Relaxed structures: F-43m BN(110) on Ia-3 In2O3(110)

8 cells of BN(110) on 1 of In2O3(110), with [1-1-2] along [1-1-1]; the film is strained by −0.6% and −0.6% in the plane and +0.3% along its normal. The learned potential PET-MAD placed the film on the substrate, for up to three pairs of terminations. DFT then relaxed up to 6 Å on each side of the interface, with the rest of the substrate held and the rest of the film rigid, and the same atoms of each slab alone.

The interface (88 B, 48 In, 88 N and 72 O atoms), relaxed in r2SCAN+rVV10:
296
Lattice="8.7904 0 0 -2.9301 8.2877 0 0 0 48" pbc="T T F"
O 0.902 1.306 6.787
O 0.32 7.02 6.779
O 5.418 1.057 6.887
In 4.798 3.086 7.003
O 6.845 3.385 7.033
O 3.664 4.838 6.957
In 7.545 1.299 7.087
In 1.691 5.518 7.052
O 5 7.516 7.077
In -1.684 7.495 7.225
In 4.213 0.156 8.403
O 0.865 4.147 8.367
O 3.604 2.319 8.523
In 4.423 6.233 8.643
In 1.469 2.082 8.701
O 6.551 5.867 8.655
O 2.29 6.598 8.799
In -1.246 4.022 8.951
O 2.134 0.012 9.054
O -0.659 1.901 9.085
O 5.002 0.757 10.343
In 1.678 5.042 10.288
O 5.015 7.529 10.348
O 3.889 4.952 10.363
In -1.663 6.976 10.513
In 4.196 2.835 10.55
O 6.278 3.258 10.615
O 1.969 2.919 10.678
O -0.416 5.165 10.664
In 7.112 1.171 10.774
O 1.973 6.181 12.041
O -0.69 8.175 11.977
In 4.199 6.355 12.06
O -0.429 2.224 12.237
In 4.395 0 12.301
In -1.465 4.144 12.301
O 6.29 6.064 12.364
In 1.661 1.933 12.541
O 6.55 0.113 12.624
O 3.887 2.107 12.56
O 6.29 3.129 13.931
O 3.887 5.387 13.935
In -1.269 7.113 13.854
O -0.429 5.049 13.995
In 7.522 1.314 14.095
In 1.661 5.458 14.095
O 1.973 3.35 14.195
O 0.853 0.757 14.258
In 4.199 3.247 14.336
O 0.853 7.533 14.255
In 7.129 4.283 15.649
O -2.24 6.439 15.63
O 3.783 8.286 15.566
O 3.62 1.735 15.825
In 1.465 2.072 15.889
In 4.395 6.216 15.889
O -0.69 2.408 15.953
O 2.24 5.992 16.149
In 1.661 8.149 16.13
O 5.007 4.146 16.213
In 7.522 0.897 17.443
O 2.077 3.387 17.52
O -0.853 4.899 17.524
O 0.957 0.794 17.584
In 4.199 2.83 17.684
In -1.662 6.974 17.684
O 5.431 1.015 17.847
O 4.903 7.044 17.843
O 0.429 7.383 17.783
In 1.269 5.319 17.924
O 7.833 2.037 19.218
In 1.269 2.211 19.237
O 5.17 4.031 19.155
O 2.501 6.368 19.414
In 4.395 0 19.478
O 3.36 1.92 19.542
In -1.465 4.144 19.478
In 4.592 6.077 19.719
O -1.973 6.25 19.738
O 0.69 4.257 19.801
In 4.592 2.969 21.032
O 0.957 1.243 21.112
O 0.429 7.272 21.109
O 5.431 0.905 21.172
In 7.522 1.314 21.272
In 1.661 5.458 21.272
O 6.713 3.389 21.432
O 3.783 4.901 21.436
O 4.903 7.494 21.372
In -1.661 7.391 21.513
O 0.837 4.149 22.721
In 4.193 0.153 22.821
O 3.629 2.295 22.814
In 1.464 2.067 23.021
O 6.546 5.876 23.024
In 4.407 6.221 23.061
O 2.262 6.572 23.104
In -1.275 3.987 23.292
O -0.865 8.282 23.339
O 8.092 1.833 23.397
In 1.69 5.045 24.573
O 5.009 0.794 24.71
O 3.963 4.892 24.715
O 5.014 7.517 24.754
In 4.189 2.81 24.926
O 1.931 2.925 24.925
In -1.67 6.986 24.883
O 6.301 3.222 24.982
O -0.43 5.17 24.988
In 7.106 1.159 25.249
O -0.656 8.268 26.1
O 2.082 6.156 26.251
In 4.238 6.277 26.378
In -1.425 4.171 26.529
In 1.409 8.069 26.485
In 1.585 1.812 26.627
O -0.607 2.251 26.875
O 6.349 6.136 26.92
O 6.432 0.11 27.015
O 3.626 2.257 26.991
B -0.35 1.836 28.425
B 4.082 1.91 28.355
B -1.859 6.038 28.394
B 4.061 8.124 28.367
N 3.939 0.351 28.487
N 8.406 0.359 28.46
N 1.054 2.465 28.539
N 5.468 2.46 28.472
N 2.476 4.522 28.49
N 6.889 4.501 28.54
N -0.441 6.577 28.451
N 3.93 6.553 28.487
B 5.594 3.835 28.747
B 1.223 3.897 28.748
B 2.626 5.936 28.702
B -0.288 7.985 28.704
N 1.78 0.353 29.726
N 6.184 0.358 29.683
B 1.83 1.896 29.746
B 6.207 1.892 29.687
N 3.269 2.423 29.701
N 7.657 2.421 29.698
B -1.128 3.95 29.743
B 3.27 3.944 29.716
N 0.308 4.504 29.733
N 4.71 4.495 29.734
B 0.302 6.051 29.697
B 4.727 6.051 29.711
N 1.768 6.576 29.725
N 6.162 6.57 29.682
B -2.629 8.121 29.678
B 1.813 8.132 29.711
N 3.994 0.347 31.013
N 8.384 0.346 31.011
B -0.405 1.89 30.998
B 4.001 1.903 30.997
N 1.067 2.416 31.023
N 5.463 2.416 31.018
B 1.07 3.966 31.05
B 5.466 3.958 31.048
N 2.527 4.487 31.025
N 6.922 4.493 31.021
B 2.53 6.042 31.036
B -1.88 6.054 30.991
N -0.41 6.562 31.013
N 3.986 6.567 31.011
B -0.399 8.112 31.035
B 3.99 8.129 30.988
N 1.791 0.349 32.288
N 6.186 0.349 32.288
B 1.791 1.903 32.288
B 6.186 1.903 32.288
N 3.256 2.421 32.288
N 7.651 2.421 32.288
B -1.139 3.975 32.288
B 3.256 3.975 32.288
N 0.326 4.493 32.288
N 4.721 4.493 32.288
B 0.326 6.047 32.288
B 4.721 6.047 32.288
N 1.791 6.565 32.288
N 6.186 6.565 32.288
B -2.604 8.119 32.288
B 1.791 8.119 32.288
N 3.989 0.349 33.568
N 8.384 0.349 33.568
B -0.407 1.903 33.568
B 3.989 1.903 33.568
N 1.058 2.421 33.568
N 5.454 2.421 33.568
B 1.058 3.975 33.568
B 5.454 3.975 33.568
N 2.523 4.493 33.568
N 6.919 4.493 33.568
B -1.872 6.047 33.568
B 2.523 6.047 33.568
N -0.407 6.565 33.568
N 3.989 6.565 33.568
B -0.407 8.119 33.568
B 3.989 8.119 33.568
N 1.791 0.349 34.848
N 6.186 0.349 34.848
B 1.791 1.903 34.848
B 6.186 1.903 34.848
N 3.256 2.421 34.848
N 7.651 2.421 34.848
B -1.139 3.975 34.848
B 3.256 3.975 34.848
N 0.326 4.493 34.848
N 4.721 4.493 34.848
B 0.326 6.047 34.848
B 4.721 6.047 34.848
N 1.791 6.565 34.848
N 6.186 6.565 34.848
B -2.604 8.119 34.848
B 1.791 8.119 34.848
N 3.989 0.349 36.128
N 8.384 0.349 36.128
B -0.407 1.903 36.128
B 3.989 1.903 36.128
N 1.058 2.421 36.128
N 5.454 2.421 36.128
B 1.058 3.975 36.128
B 5.454 3.975 36.128
N 2.523 4.493 36.128
N 6.919 4.493 36.128
B -1.872 6.047 36.128
B 2.523 6.047 36.128
N -0.407 6.565 36.128
N 3.989 6.565 36.128
B -0.407 8.119 36.128
B 3.989 8.119 36.128
N 1.791 0.349 37.408
N 6.186 0.349 37.408
B 1.791 1.903 37.408
B 6.186 1.903 37.408
N 3.256 2.421 37.408
N 7.651 2.421 37.408
B -1.139 3.975 37.408
B 3.256 3.975 37.408
N 0.326 4.493 37.408
N 4.721 4.493 37.408
B 0.326 6.047 37.408
B 4.721 6.047 37.408
N 1.791 6.565 37.408
N 6.186 6.565 37.408
B -2.604 8.119 37.408
B 1.791 8.119 37.408
N 3.99 0.348 38.68
N 8.386 0.348 38.68
B -0.403 1.901 38.662
B 3.992 1.901 38.662
N 1.06 2.42 38.68
N 5.455 2.42 38.68
B 1.062 3.973 38.662
B 5.457 3.973 38.662
N 2.525 4.492 38.68
N 6.92 4.492 38.68
B -1.868 6.045 38.662
B 2.527 6.045 38.662
N -0.405 6.564 38.68
N 3.99 6.564 38.68
B -0.403 8.117 38.662
B 3.992 8.117 38.662
N 1.776 0.36 39.986
N 6.171 0.36 39.986
B 1.795 1.901 40.003
B 6.19 1.901 40.003
N 3.241 2.432 39.986
N 7.636 2.432 39.986
B -1.135 3.973 40.003
B 3.26 3.973 40.003
N 0.311 4.504 39.986
N 4.706 4.504 39.986
B 0.33 6.045 40.003
B 4.725 6.045 40.003
N 1.776 6.576 39.986
N 6.171 6.576 39.986
B -2.6 8.117 40.003
B 1.795 8.117 40.003
B -0.251 1.794 41.016
B 4.144 1.794 41.016
B 1.214 3.866 41.016
B 5.609 3.866 41.016
B -1.716 5.938 41.016
B 2.679 5.938 41.016
B -0.251 8.01 41.016
B 4.144 8.01 41.016
N 3.949 0.379 41.24
N 8.344 0.379 41.24
N 1.019 2.451 41.24
N 5.414 2.451 41.24
N 2.484 4.523 41.24
N 6.879 4.523 41.24
N -0.447 6.595 41.24
N 3.949 6.595 41.24

The strained slab of F-43m BN(110) alone (88 B and 88 N atoms), relaxed in r2SCAN+rVV10:
176
Lattice="8.7904 0 0 -2.9301 8.2877 0 0 0 25.92" pbc="T T F"
N 3.933 0.35 6.569
N 8.328 0.352 6.567
N 1.003 2.423 6.568
N 5.4 2.423 6.568
N 2.468 4.496 6.566
N 6.864 4.493 6.569
N -0.458 6.564 6.567
N 3.936 6.567 6.566
B -0.272 1.771 6.777
B 4.125 1.77 6.779
B 1.195 3.842 6.778
B 5.588 3.842 6.78
B -1.733 5.912 6.78
B 2.661 5.915 6.777
B -0.271 7.984 6.779
B 4.125 7.985 6.778
N 1.767 0.33 7.819
N 6.162 0.324 7.819
B 1.787 1.871 7.793
B 6.181 1.865 7.793
N 3.234 2.399 7.822
N 7.627 2.399 7.819
B -1.146 3.94 7.795
B 3.252 3.941 7.791
N 0.3 4.468 7.819
N 4.699 4.473 7.822
B 0.32 6.01 7.794
B 4.714 6.013 7.793
N 1.765 6.544 7.815
N 6.162 6.542 7.819
B -2.61 8.084 7.792
B 1.784 8.085 7.795
N 3.977 0.32 9.129
N 8.375 0.318 9.127
B -0.414 1.87 9.14
B 3.983 1.871 9.142
N 1.048 2.391 9.127
N 5.445 2.39 9.127
B 1.052 3.943 9.14
B 5.447 3.942 9.141
N 2.515 4.462 9.127
N 6.908 4.463 9.129
B -1.879 6.014 9.14
B 2.513 6.014 9.137
N -0.417 6.533 9.128
N 3.977 6.532 9.128
B -0.414 8.086 9.14
B 3.982 8.085 9.14
N 1.777 0.323 10.401
N 6.172 0.323 10.401
B 1.777 1.877 10.401
B 6.172 1.877 10.401
N 3.242 2.394 10.401
N 7.637 2.394 10.401
B -1.153 3.949 10.401
B 3.242 3.949 10.401
N 0.312 4.466 10.401
N 4.707 4.466 10.401
B 0.312 6.02 10.401
B 4.707 6.02 10.401
N 1.777 6.538 10.401
N 6.172 6.538 10.401
B -2.618 8.092 10.401
B 1.777 8.092 10.401
N 3.975 0.323 11.681
N 8.37 0.323 11.681
B -0.42 1.877 11.681
B 3.975 1.877 11.681
N 1.045 2.394 11.681
N 5.44 2.394 11.681
B 1.045 3.949 11.681
B 5.44 3.949 11.681
N 2.51 4.466 11.681
N 6.905 4.466 11.681
B -1.886 6.02 11.681
B 2.51 6.02 11.681
N -0.42 6.538 11.681
N 3.975 6.538 11.681
B -0.42 8.092 11.681
B 3.975 8.092 11.681
N 1.777 0.323 12.961
N 6.172 0.323 12.961
B 1.777 1.877 12.961
B 6.172 1.877 12.961
N 3.242 2.394 12.961
N 7.637 2.394 12.961
B -1.153 3.949 12.961
B 3.242 3.949 12.961
N 0.312 4.466 12.961
N 4.707 4.466 12.961
B 0.312 6.02 12.961
B 4.707 6.02 12.961
N 1.777 6.538 12.961
N 6.172 6.538 12.961
B -2.618 8.092 12.961
B 1.777 8.092 12.961
N 3.975 0.323 14.241
N 8.37 0.323 14.241
B -0.42 1.877 14.241
B 3.975 1.877 14.241
N 1.045 2.394 14.241
N 5.44 2.394 14.241
B 1.045 3.949 14.241
B 5.44 3.949 14.241
N 2.51 4.466 14.241
N 6.905 4.466 14.241
B -1.886 6.02 14.241
B 2.51 6.02 14.241
N -0.42 6.538 14.241
N 3.975 6.538 14.241
B -0.42 8.092 14.241
B 3.975 8.092 14.241
N 1.777 0.323 15.521
N 6.172 0.323 15.521
B 1.777 1.877 15.521
B 6.172 1.877 15.521
N 3.242 2.394 15.521
N 7.637 2.394 15.521
B -1.153 3.949 15.521
B 3.242 3.949 15.521
N 0.312 4.466 15.521
N 4.707 4.466 15.521
B 0.312 6.02 15.521
B 4.707 6.02 15.521
N 1.777 6.538 15.521
N 6.172 6.538 15.521
B -2.618 8.092 15.521
B 1.777 8.092 15.521
N 3.977 0.321 16.793
N 8.372 0.321 16.793
B -0.417 1.875 16.775
B 3.978 1.875 16.775
N 1.046 2.393 16.793
N 5.442 2.393 16.793
B 1.048 3.947 16.775
B 5.443 3.947 16.775
N 2.511 4.465 16.793
N 6.907 4.465 16.793
B -1.882 6.019 16.775
B 2.513 6.019 16.775
N -0.419 6.537 16.793
N 3.977 6.537 16.793
B -0.417 8.091 16.775
B 3.978 8.091 16.775
N 1.762 0.333 18.099
N 6.158 0.333 18.099
B 1.781 1.874 18.116
B 6.176 1.874 18.116
N 3.227 2.405 18.099
N 7.623 2.405 18.099
B -1.149 3.946 18.116
B 3.246 3.946 18.116
N 0.297 4.477 18.099
N 4.692 4.477 18.099
B 0.316 6.018 18.116
B 4.711 6.018 18.116
N 1.762 6.549 18.099
N 6.158 6.549 18.099
B -2.614 8.09 18.116
B 1.781 8.09 18.116
B -0.265 1.767 19.128
B 4.13 1.767 19.128
B 1.2 3.839 19.128
B 5.595 3.839 19.128
B -1.73 5.911 19.128
B 2.665 5.911 19.128
B -0.265 7.983 19.128
B 4.13 7.983 19.128
N 3.935 0.352 19.352
N 8.33 0.352 19.352
N 1.005 2.424 19.352
N 5.4 2.424 19.352
N 2.47 4.496 19.352
N 6.865 4.496 19.352
N -0.46 6.568 19.352
N 3.935 6.568 19.352

The interface (88 B, 48 In, 88 N and 72 O atoms), relaxed in r2SCAN+rVV10:
296
Lattice="8.7904 0 0 -2.9301 8.2877 0 0 0 48" pbc="T T F"
O 5.238 4.043 6.745
O 7.971 2.082 6.803
O 3.271 1.745 6.975
In 1.256 2.319 7.043
O 2.665 6.654 6.974
In -1.455 4.167 7.165
In 1.458 8.286 7.158
O 0.714 4.318 7.257
In 4.649 6.015 7.334
O -2.014 6.248 7.277
In 4.574 2.972 8.486
O 5.415 0.959 8.73
In 1.666 5.467 8.747
O 0.418 7.234 8.672
O 0.979 1.196 8.767
In 7.533 1.316 8.821
O 3.728 4.884 8.976
O 4.901 7.501 8.97
O 6.699 3.355 9.052
In -1.678 7.342 9.067
O 3.621 2.295 10.326
O 0.862 4.142 10.267
In 4.191 0.141 10.403
O 6.532 5.861 10.57
In 4.378 6.213 10.63
In 1.471 2.06 10.664
O 2.234 6.554 10.666
O 8.112 1.843 10.898
In -1.255 3.996 10.88
O -0.832 8.263 10.951
In 1.661 5.041 12.171
O 5.007 7.531 12.249
O 5.007 0.755 12.252
O 3.887 4.938 12.312
In 4.199 2.83 12.412
In -1.662 6.974 12.412
O 6.29 3.239 12.512
O 1.973 2.9 12.572
O -0.429 5.159 12.576
In 7.129 1.175 12.653
O 1.973 6.181 13.947
O -0.69 8.175 13.883
In 4.199 6.355 13.966
O -0.429 2.224 14.143
In 4.395 0 14.207
In -1.465 4.144 14.207
O 6.29 6.064 14.27
In 1.661 1.933 14.447
O 6.55 0.113 14.53
O 3.887 2.107 14.466
O 6.29 3.129 15.837
O 3.887 5.387 15.841
In -1.269 7.113 15.76
O -0.429 5.049 15.901
In 7.522 1.314 16.001
In 1.661 5.458 16.001
O 1.973 3.35 16.101
O 0.853 0.757 16.164
In 4.199 3.247 16.241
O 0.853 7.533 16.161
O -2.24 6.439 17.536
O 3.783 8.286 17.472
In 7.129 4.283 17.554
O 3.62 1.735 17.731
In 1.465 2.072 17.795
In 4.395 6.216 17.795
O -0.69 2.408 17.859
In 1.661 8.149 18.036
O 5.007 4.146 18.119
O 2.24 5.992 18.055
In 7.522 0.897 19.349
O 2.077 3.387 19.426
O -0.853 4.899 19.43
O 0.957 0.794 19.49
In 4.199 2.83 19.59
In -1.662 6.974 19.59
O 4.903 7.044 19.749
O 0.429 7.383 19.689
O 5.431 1.015 19.753
In 1.269 5.319 19.83
O 7.833 2.037 21.124
In 1.269 2.211 21.143
O 5.17 4.031 21.06
O 2.501 6.368 21.32
In 4.395 0 21.384
O 3.36 1.92 21.448
In -1.465 4.144 21.384
In 4.592 6.077 21.625
O -1.973 6.25 21.643
O 0.69 4.257 21.707
In 4.614 2.979 22.902
O 5.442 0.915 23.018
O 0.971 1.244 23
O 0.416 7.236 22.986
In 7.537 1.309 23.127
In 1.678 5.423 23.186
O 6.727 3.377 23.38
O 3.813 4.909 23.367
In -1.69 7.404 23.379
O 4.885 7.485 23.367
In 4.19 0.102 24.611
O 3.562 2.342 24.615
O 0.812 4.153 24.709
O 6.539 5.842 24.862
In 1.493 2.11 25.025
O 2.254 6.513 25.011
O -0.612 1.807 25.139
In 4.398 6.141 25.099
O 2.094 0.036 25.226
In -1.281 3.951 25.331
O 5.094 0.823 26.268
In 1.661 5.052 26.531
In 7.111 0.867 26.589
In 4.349 2.768 26.555
In -1.567 6.971 26.579
O 3.761 4.996 26.821
O 5.104 7.339 26.892
O 2.021 2.985 27.004
O 6.429 3.107 26.982
O -0.592 5.22 26.969
B 2.52 2.725 28.443
B 6.969 2.845 28.45
B -0.325 4.812 28.436
B 4.15 4.818 28.358
N 2.502 1.219 28.525
N -0.416 3.327 28.506
N 3.962 3.302 28.536
N 5.488 5.43 28.495
N 1.078 5.459 28.541
B 5.481 6.894 28.5
N 2.474 7.518 28.515
N 6.848 1.289 28.581
N -1.902 7.524 28.557
B 5.549 0.634 28.784
B 1.221 0.663 28.776
B 1.225 6.882 28.791
B 0.314 2.838 29.716
N 1.78 3.334 29.719
N 6.172 3.353 29.728
B 1.842 4.867 29.749
B 6.194 4.899 29.708
N -1.127 5.409 29.719
N 3.278 5.399 29.701
B 3.282 6.924 29.738
N 4.708 7.483 29.727
B 3.251 0.739 29.765
B 7.653 0.736 29.771
N 0.307 1.272 29.76
N 4.695 1.269 29.783
B 4.72 2.83 29.752
B -1.126 6.924 29.775
N 0.319 7.478 29.783
B 2.521 2.818 31.024
B 6.922 2.829 31.022
N -0.404 3.333 31.044
N 3.989 3.334 31.045
B -0.398 4.878 31.024
B 4.006 4.886 31.017
N 1.075 5.397 31.047
N 5.464 5.406 31.044
B 5.455 6.944 31.038
N -1.869 7.471 31.049
B 1.065 0.74 31.074
B 5.464 0.734 31.079
N 2.521 1.258 31.058
N 6.921 1.259 31.053
B 1.078 6.94 31.083
N 2.535 7.467 31.056
B 3.26 0.742 32.319
B 7.655 0.742 32.319
N 0.33 1.26 32.319
N 4.725 1.26 32.319
B 0.33 2.814 32.319
B 4.725 2.814 32.319
N 1.795 3.332 32.319
N 6.19 3.332 32.319
B 1.795 4.886 32.319
B 6.19 4.886 32.319
N -1.135 5.404 32.319
N 3.26 5.404 32.319
B -1.135 6.957 32.319
B 3.26 6.957 32.319
N 0.33 7.475 32.319
N 4.725 7.475 32.319
B 1.062 0.742 33.599
B 5.457 0.742 33.599
N 2.527 1.26 33.599
N 6.922 1.26 33.599
B 2.527 2.814 33.599
B 6.922 2.814 33.599
N -0.403 3.332 33.599
N 3.992 3.332 33.599
B -0.403 4.886 33.599
B 3.992 4.886 33.599
N 1.062 5.404 33.599
N 5.457 5.404 33.599
B 1.062 6.957 33.599
B 5.457 6.957 33.599
N -1.868 7.475 33.599
N 2.527 7.475 33.599
B 3.26 0.742 34.878
B 7.655 0.742 34.878
N 0.33 1.26 34.878
N 4.725 1.26 34.878
B 0.33 2.814 34.878
B 4.725 2.814 34.878
N 1.795 3.332 34.878
N 6.19 3.332 34.878
B 1.795 4.886 34.878
B 6.19 4.886 34.878
N -1.135 5.404 34.878
N 3.26 5.404 34.878
B -1.135 6.957 34.878
B 3.26 6.957 34.878
N 0.33 7.475 34.878
N 4.725 7.475 34.878
B 1.062 0.742 36.158
B 5.457 0.742 36.158
N 2.527 1.26 36.158
N 6.922 1.26 36.158
B 2.527 2.814 36.158
B 6.922 2.814 36.158
N -0.403 3.332 36.158
N 3.992 3.332 36.158
B -0.403 4.886 36.158
B 3.992 4.886 36.158
N 1.062 5.404 36.158
N 5.457 5.404 36.158
B 1.062 6.957 36.158
B 5.457 6.957 36.158
N -1.868 7.475 36.158
N 2.527 7.475 36.158
B 3.26 0.742 37.438
B 7.655 0.742 37.438
N 0.33 1.26 37.438
N 4.725 1.26 37.438
B 0.33 2.814 37.438
B 4.725 2.814 37.438
N 1.795 3.332 37.438
N 6.19 3.332 37.438
B 1.795 4.886 37.438
B 6.19 4.886 37.438
N -1.135 5.404 37.438
N 3.26 5.404 37.438
B -1.135 6.957 37.438
B 3.26 6.957 37.438
N 0.33 7.475 37.438
N 4.725 7.475 37.438
B 1.066 0.74 38.693
B 5.461 0.74 38.693
N 2.529 1.258 38.71
N 6.924 1.258 38.71
B 2.531 2.812 38.693
B 6.926 2.812 38.693
N -0.401 3.33 38.71
N 3.994 3.33 38.71
B -0.399 4.884 38.693
B 3.996 4.884 38.693
N 1.064 5.402 38.71
N 5.459 5.402 38.71
B 1.066 6.956 38.693
B 5.461 6.956 38.693
N -1.866 7.474 38.71
N 2.529 7.474 38.71
B 3.264 0.74 40.034
B 7.659 0.74 40.034
N 0.315 1.27 40.016
N 4.71 1.27 40.016
B 0.334 2.811 40.034
B 4.729 2.811 40.034
N 1.78 3.342 40.016
N 6.175 3.342 40.016
B 1.799 4.883 40.034
B 6.194 4.883 40.034
N -1.15 5.414 40.016
N 3.245 5.414 40.016
B -1.131 6.955 40.034
B 3.264 6.955 40.034
N 0.315 7.486 40.016
N 4.71 7.486 40.016
B 1.218 0.632 41.046
B 5.613 0.632 41.046
B 2.683 2.704 41.046
B 7.078 2.704 41.046
B -0.247 4.776 41.046
B 4.148 4.776 41.046
B 1.218 6.848 41.046
B 5.613 6.848 41.046
N 2.487 1.289 41.27
N 6.883 1.289 41.27
N -0.443 3.361 41.27
N 3.952 3.361 41.27
N 1.022 5.433 41.27
N 5.417 5.433 41.27
N -1.908 7.505 41.27
N 2.487 7.505 41.27
